Relaxed structures: P-3m1 Pr2O2S(0001) on Pm-3m BaSnO3(100)

6 cells of Pr2O2S(0001) on 5 of BaSnO3(100), with [11-20] along [010]; the film is strained by +3.2% and −0.7% in the plane and −1.0% along its normal. The learned potential PET-MAD placed the film on the substrate, for up to three pairs of terminations. DFT then relaxed up to 6 Å on each side of the interface, with the rest of the substrate held and the rest of the film rigid, and the same atoms of each slab alone.

The interface (25 Ba, 111 O, 36 Pr, 18 S and 25 Sn atoms), relaxed in r2SCAN+rVV10:
215
Lattice="4.1233 0 0 0 20.6164 0 0 0 53.76" pbc="T T F"
O 2.059 2.06 7.122
O 2.059 6.183 7.122
O 2.059 10.307 7.122
O 2.059 14.43 7.122
O 2.059 18.553 7.122
Ba 0.001 -0.001 7.247
Ba 0.001 4.122 7.247
Ba 0.001 8.245 7.247
Ba 0.001 12.369 7.247
Ba 0.001 16.492 7.247
O 2.062 -0.002 9.183
O 0 2.06 9.183
Sn 2.061 2.059 9.162
O 2.062 4.122 9.183
O 0 6.183 9.183
Sn 2.061 6.183 9.162
O 2.062 8.245 9.183
O 0 10.307 9.183
Sn 2.061 10.306 9.162
O 2.062 12.368 9.183
O 0 14.43 9.183
Sn 2.061 14.429 9.162
O 2.062 16.491 9.183
O 0 18.553 9.183
Sn 2.061 18.552 9.162
O 2.061 2.062 11.232
O 2.061 6.185 11.232
O 2.061 10.309 11.232
O 2.061 14.432 11.232
O 2.061 18.555 11.232
Ba 4.121 4.12 11.261
Ba 4.121 8.244 11.261
Ba 4.121 12.367 11.261
Ba 4.121 16.49 11.261
Ba 4.121 20.614 11.261
O 2.062 0 13.296
O 0 2.062 13.296
Sn 2.062 2.062 13.296
O 2.062 4.123 13.296
O 0 6.185 13.296
Sn 2.062 6.185 13.296
O 2.062 8.246 13.296
O 0 10.308 13.296
Sn 2.062 10.308 13.296
O 2.062 12.37 13.296
O 0 14.431 13.296
Sn 2.062 14.431 13.296
O 2.062 16.493 13.296
O 0 18.555 13.296
Sn 2.062 18.555 13.296
Ba 0 0 15.357
O 2.062 2.062 15.357
Ba 0 4.123 15.357
O 2.062 6.185 15.357
Ba 0 8.246 15.357
O 2.062 10.308 15.357
Ba 0 12.37 15.357
O 2.062 14.431 15.357
Ba 0 16.493 15.357
O 2.062 18.555 15.357
O 2.062 0 17.419
O 0 2.062 17.419
Sn 2.062 2.062 17.419
O 2.062 4.123 17.419
O 0 6.185 17.419
Sn 2.062 6.185 17.419
O 2.062 8.246 17.419
O 0 10.308 17.419
Sn 2.062 10.308 17.419
O 2.062 12.37 17.419
O 0 14.431 17.419
Sn 2.062 14.431 17.419
O 2.062 16.493 17.419
O 0 18.555 17.419
Sn 2.062 18.555 17.419
Ba 0 0 19.48
O 2.062 2.062 19.48
Ba 0 4.123 19.48
O 2.062 6.185 19.48
Ba 0 8.246 19.48
O 2.062 10.308 19.48
Ba 0 12.37 19.48
O 2.062 14.431 19.48
Ba 0 16.493 19.48
O 2.062 18.555 19.48
Sn 2.012 2.067 21.535
O 4.07 2.072 21.534
O 2.035 4.139 21.543
Sn 2.061 6.187 21.532
O 2.065 8.22 21.471
O 0.011 10.28 21.518
Sn 2.073 10.285 21.513
O 2.076 12.36 21.547
O 0.019 14.438 21.52
Sn 2.081 14.458 21.537
O 2.078 16.518 21.526
O 2.048 0.005 21.58
O 0.001 6.177 21.573
O 0.019 18.577 21.6
Sn 2.079 18.557 21.574
O 2.083 10.044 23.536
Ba 0.022 12.367 23.509
O 1.88 2.157 23.576
Ba 4.037 4.166 23.605
O 2.103 6.254 23.626
Ba 0.031 8.214 23.594
O 2.104 14.543 23.578
Ba 4.081 0.005 23.662
Ba 0.072 16.51 23.744
O 2.143 18.563 23.686
O 2.074 12.288 25.244
Sn 2.092 10.272 25.543
O 2.041 0.116 25.647
Sn 1.74 2.16 25.601
O 0.027 10.425 25.597
Sn 2.116 14.357 25.615
O 3.808 2.117 25.708
O 1.876 4.171 25.727
Sn 2.152 6.212 25.688
O 0.06 14.107 25.703
O 2.22 16.446 25.744
O 0.079 6.103 25.753
Sn 2.204 18.598 25.755
O 2.143 8.241 25.943
O 0.155 18.589 25.881
Pr 0.125 12.16 27.437
O 2.063 10.538 27.53
O 2.169 13.514 27.506
O 1.344 2.192 27.659
O 2.35 6.018 27.728
O 2.445 19.175 27.749
Pr 3.228 0.962 27.995
Pr 0.465 4.68 28.022
O 0.437 16.2 28.253
Pr 2.443 8.387 28.477
Pr 0.401 18.353 28.569
Pr 2.504 15.298 28.837
S 2.712 3.664 30.137
S 0.442 7.147 30.056
S 0.612 0.178 30.274
S 2.681 10.475 30.387
S 0.459 13.847 30.352
S 2.535 17.505 30.533
Pr 0.547 2.509 32.166
Pr 2.603 5.951 32.212
Pr 0.547 9.431 32.196
Pr 2.589 12.772 32.206
Pr 0.522 16.236 32.275
Pr 2.61 19.713 32.255
O 2.601 1.39 32.835
O 0.539 4.826 32.835
O 2.601 8.262 32.835
O 0.539 11.698 32.835
O 2.601 15.134 32.835
O 0.539 18.57 32.835
O 0.536 2.495 34.599
O 2.598 5.931 34.599
O 0.536 9.367 34.599
O 2.598 12.804 34.599
O 0.536 16.24 34.599
O 2.598 19.676 34.599
Pr 2.6 1.373 35.209
Pr 0.538 4.809 35.209
Pr 2.6 8.245 35.209
Pr 0.538 11.681 35.209
Pr 2.6 15.117 35.209
Pr 0.538 18.553 35.209
S 0.538 0.224 37.115
S 2.6 3.66 37.115
S 0.538 7.096 37.115
S 2.6 10.532 37.115
S 0.538 13.968 37.115
S 2.6 17.405 37.115
Pr 0.539 2.512 39.02
Pr 2.601 5.948 39.02
Pr 0.539 9.384 39.02
Pr 2.601 12.82 39.02
Pr 0.539 16.256 39.02
Pr 2.601 19.692 39.02
O 2.601 1.39 39.633
O 0.539 4.826 39.633
O 2.601 8.262 39.633
O 0.539 11.698 39.633
O 2.601 15.134 39.633
O 0.539 18.57 39.633
O 0.536 2.495 41.397
O 2.598 5.931 41.397
O 0.536 9.367 41.397
O 2.598 12.804 41.397
O 0.536 16.24 41.397
O 2.598 19.676 41.397
Pr 2.595 1.375 42.035
Pr 0.533 4.811 42.035
Pr 2.595 8.247 42.035
Pr 0.533 11.683 42.035
Pr 2.595 15.119 42.035
Pr 0.533 18.555 42.035
S 0.535 0.236 43.989
S 2.597 3.672 43.989
S 0.535 7.108 43.989
S 2.597 10.544 43.989
S 0.535 13.98 43.989
S 2.597 17.416 43.989
Pr 0.536 2.525 45.956
Pr 2.598 5.961 45.956
Pr 0.536 9.397 45.956
Pr 2.598 12.833 45.956
Pr 0.536 16.269 45.956
Pr 2.598 19.705 45.956
O 2.6 1.382 46.521
O 0.538 4.818 46.521
O 2.6 8.254 46.521
O 0.538 11.69 46.521
O 2.6 15.126 46.521
O 0.538 18.562 46.521

The strained slab of P-3m1 Pr2O2S(0001) alone (36 O, 36 Pr and 18 S atoms), relaxed in r2SCAN+rVV10:
90
Lattice="4.1233 0 0 0 20.6164 0 0 0 32" pbc="T T F"
O 0.514 2.545 6.699
O 2.575 5.981 6.699
O 0.514 9.417 6.699
O 2.576 12.853 6.699
O 0.514 16.289 6.699
O 2.575 19.725 6.699
Pr 2.575 1.411 7.275
Pr 0.514 4.847 7.275
Pr 2.575 8.283 7.275
Pr 0.514 11.719 7.275
Pr 2.576 15.155 7.275
Pr 0.514 18.591 7.275
S 0.514 0.264 9.196
S 2.576 3.7 9.196
S 0.514 7.136 9.196
S 2.576 10.572 9.196
S 0.514 14.008 9.196
S 2.576 17.444 9.196
Pr 0.514 2.557 11.104
Pr 2.576 5.993 11.104
Pr 0.514 9.429 11.104
Pr 2.576 12.865 11.104
Pr 0.514 16.301 11.104
Pr 2.576 19.737 11.104
O 2.577 1.436 11.72
O 0.515 4.872 11.72
O 2.577 8.308 11.72
O 0.515 11.744 11.72
O 2.577 15.18 11.72
O 0.515 18.616 11.72
O 0.512 2.542 13.484
O 2.573 5.977 13.484
O 0.512 9.414 13.484
O 2.573 12.85 13.484
O 0.512 16.286 13.484
O 2.573 19.722 13.484
Pr 2.575 1.419 14.095
Pr 0.514 4.855 14.095
Pr 2.575 8.291 14.095
Pr 0.514 11.727 14.095
Pr 2.575 15.163 14.095
Pr 0.514 18.599 14.095
S 0.514 0.27 16.001
S 2.575 3.706 16.001
S 0.514 7.143 16.001
S 2.575 10.578 16.001
S 0.514 14.015 16.001
S 2.575 17.451 16.001
Pr 0.515 2.558 17.906
Pr 2.576 5.994 17.906
Pr 0.515 9.43 17.906
Pr 2.576 12.866 17.906
Pr 0.515 16.302 17.906
Pr 2.576 19.738 17.906
O 2.577 1.436 18.518
O 0.515 4.872 18.518
O 2.577 8.308 18.518
O 0.515 11.744 18.518
O 2.577 15.18 18.518
O 0.515 18.616 18.518
O 0.512 2.542 20.282
O 2.573 5.977 20.282
O 0.512 9.414 20.282
O 2.573 12.85 20.282
O 0.512 16.286 20.282
O 2.573 19.722 20.282
Pr 2.571 1.421 20.92
Pr 0.509 4.857 20.92
Pr 2.571 8.293 20.92
Pr 0.509 11.729 20.92
Pr 2.571 15.165 20.92
Pr 0.509 18.602 20.92
S 0.511 0.282 22.874
S 2.572 3.718 22.874
S 0.511 7.154 22.874
S 2.572 10.59 22.874
S 0.511 14.026 22.874
S 2.572 17.462 22.874
Pr 0.512 2.571 24.842
Pr 2.573 6.007 24.842
Pr 0.512 9.443 24.842
Pr 2.573 12.879 24.842
Pr 0.512 16.315 24.842
Pr 2.573 19.751 24.842
O 2.576 1.428 25.407
O 0.514 4.864 25.407
O 2.576 8.3 25.407
O 0.514 11.736 25.407
O 2.576 15.172 25.407
O 0.514 18.608 25.407

The interface (25 Ba, 111 O, 36 Pr, 18 S and 25 Sn atoms), relaxed in r2SCAN+rVV10:
215
Lattice="4.1233 0 0 0 20.6164 0 0 0 53.76" pbc="T T F"
O 2.064 -0.002 7.05
Sn 2.06 2.06 7.069
O 4.122 2.059 7.05
O 2.064 4.122 7.05
Sn 2.06 6.184 7.069
O 4.122 6.182 7.05
O 2.064 8.245 7.05
Sn 2.06 10.307 7.069
O 4.122 10.306 7.05
O 2.064 12.368 7.05
Sn 2.06 14.43 7.069
O 4.122 14.429 7.05
O 2.064 16.491 7.05
Sn 2.06 18.553 7.069
O 4.122 18.552 7.05
Ba 4.122 4.12 9.041
Ba 4.122 8.243 9.041
Ba 4.122 12.366 9.041
Ba 4.122 16.49 9.041
Ba 4.122 20.613 9.041
O 2.062 2.061 9.095
O 2.062 6.184 9.095
O 2.062 10.307 9.095
O 2.062 14.43 9.095
O 2.062 18.554 9.095
O 2.064 -0.002 11.152
O 0.001 2.061 11.151
Sn 2.062 2.06 11.157
O 2.064 4.122 11.152
O 0.001 6.184 11.151
Sn 2.062 6.183 11.157
O 2.064 8.245 11.152
O 0.001 10.308 11.151
Sn 2.062 10.306 11.157
O 2.064 12.368 11.152
O 0.001 14.431 11.151
Sn 2.062 14.43 11.157
O 2.064 16.491 11.152
O 0.001 18.554 11.151
Sn 2.062 18.553 11.157
Ba 0 0 13.211
O 2.062 2.062 13.211
Ba 0 4.123 13.211
O 2.062 6.185 13.211
Ba 0 8.246 13.211
O 2.062 10.308 13.211
Ba 0 12.37 13.211
O 2.062 14.431 13.211
Ba 0 16.493 13.211
O 2.062 18.555 13.211
O 2.062 0 15.273
O 0 2.062 15.273
Sn 2.062 2.062 15.273
O 2.062 4.123 15.273
O 0 6.185 15.273
Sn 2.062 6.185 15.273
O 2.062 8.246 15.273
O 0 10.308 15.273
Sn 2.062 10.308 15.273
O 2.062 12.37 15.273
O 0 14.431 15.273
Sn 2.062 14.431 15.273
O 2.062 16.493 15.273
O 0 18.555 15.273
Sn 2.062 18.555 15.273
Ba 0 0 17.335
O 2.062 2.062 17.335
Ba 0 4.123 17.335
O 2.062 6.185 17.335
Ba 0 8.246 17.335
O 2.062 10.308 17.335
Ba 0 12.37 17.335
O 2.062 14.431 17.335
Ba 0 16.493 17.335
O 2.062 18.555 17.335
O 2.062 0 19.396
O 0 2.062 19.396
Sn 2.062 2.062 19.396
O 2.062 4.123 19.396
O 0 6.185 19.396
Sn 2.062 6.185 19.396
O 2.062 8.246 19.396
O 0 10.308 19.396
Sn 2.062 10.308 19.396
O 2.062 12.37 19.396
O 0 14.431 19.396
Sn 2.062 14.431 19.396
O 2.062 16.493 19.396
O 0 18.555 19.396
Sn 2.062 18.555 19.396
Ba 0.006 0.006 21.426
Ba 4.119 4.123 21.415
Ba 0.004 8.254 21.428
Ba 0.004 12.358 21.448
Ba 4.113 16.49 21.439
O 2.059 18.568 21.45
O 2.076 2.068 21.456
O 2.044 6.187 21.452
O 2.086 10.304 21.471
O 2.044 14.412 21.454
O 2.056 4.127 23.448
O 2.071 0.035 23.483
O 0.027 2.064 23.508
Sn 2.084 2.078 23.541
Sn 2.036 6.176 23.526
O 4.091 6.191 23.479
O 2.078 8.227 23.483
O 0.047 10.31 23.525
Sn 2.037 14.428 23.523
O 4.092 14.423 23.452
O 2.049 16.506 23.499
Sn 2.056 18.569 23.517
O 4.118 18.559 23.467
Sn 2.101 10.287 23.573
O 2.063 12.335 23.559
Ba 0.066 4.129 25.359
Ba 4.115 8.194 25.383
Ba 0.12 16.521 25.432
Ba 4.004 20.613 25.386
Ba 4.058 12.401 25.457
O 1.944 14.427 25.542
O 2.184 2.149 25.643
O 1.909 6.133 25.611
O 2.043 18.633 25.553
O 2.268 10.166 25.661
O 0.769 3.868 27.881
O 3.276 7.516 27.866
O 0.676 11.016 27.931
O 3.137 0.211 27.951
O 0.859 17.4 28.078
O 3.154 14.186 28.169
Pr 2.797 2.603 28.321
Pr 2.8 9.814 28.327
Pr 1.207 6.238 28.352
Pr 1.084 19.726 28.595
Pr 1.03 13.147 28.764
Pr 2.951 16.404 28.779
S 0.962 1.525 30.381
S 3.01 5.003 30.354
S 1.009 8.489 30.383
S 3.008 11.885 30.524
S 3.041 18.736 30.525
S 0.955 15.343 30.624
Pr 0.964 3.887 32.333
Pr 3.029 7.312 32.325
Pr 3.026 0.453 32.371
Pr 0.965 10.715 32.372
Pr 3.024 14.158 32.423
Pr 0.967 17.62 32.424
O 3.027 2.749 32.992
O 0.966 6.185 32.992
O 3.027 9.621 32.992
O 0.966 13.057 32.992
O 3.027 16.493 32.992
O 0.966 19.929 32.992
O 3.024 0.418 34.756
O 0.963 3.854 34.756
O 3.024 7.291 34.756
O 0.963 10.727 34.756
O 3.024 14.163 34.756
O 0.963 17.599 34.756
Pr 3.026 2.732 35.367
Pr 0.965 6.168 35.367
Pr 3.026 9.604 35.367
Pr 0.965 13.04 35.367
Pr 3.026 16.477 35.367
Pr 0.965 19.913 35.367
S 0.965 1.583 37.273
S 3.026 5.019 37.273
S 0.965 8.456 37.273
S 3.026 11.892 37.273
S 0.965 15.328 37.273
S 3.026 18.764 37.273
Pr 3.027 0.435 39.178
Pr 0.966 3.871 39.178
Pr 3.027 7.307 39.178
Pr 0.966 10.743 39.178
Pr 3.027 14.179 39.178
Pr 0.966 17.615 39.178
O 3.027 2.749 39.79
O 0.966 6.185 39.79
O 3.027 9.621 39.79
O 0.966 13.057 39.79
O 3.027 16.493 39.79
O 0.966 19.929 39.79
O 3.024 0.418 41.554
O 0.963 3.854 41.554
O 3.024 7.291 41.554
O 0.963 10.727 41.554
O 3.024 14.163 41.554
O 0.963 17.599 41.554
Pr 3.022 2.734 42.192
Pr 0.96 6.17 42.192
Pr 3.022 9.606 42.192
Pr 0.96 13.043 42.192
Pr 3.022 16.479 42.192
Pr 0.96 19.915 42.192
S 0.962 1.595 44.146
S 3.023 5.031 44.146
S 0.962 8.467 44.146
S 3.023 11.903 44.146
S 0.962 15.339 44.146
S 3.023 18.775 44.146
Pr 3.024 0.448 46.114
Pr 0.963 3.884 46.114
Pr 3.024 7.32 46.114
Pr 0.963 10.756 46.114
Pr 3.024 14.192 46.114
Pr 0.963 17.628 46.114
O 3.027 2.741 46.679
O 0.965 6.177 46.679
O 3.027 9.613 46.679
O 0.965 13.049 46.679
O 3.027 16.485 46.679
O 0.965 19.922 46.679
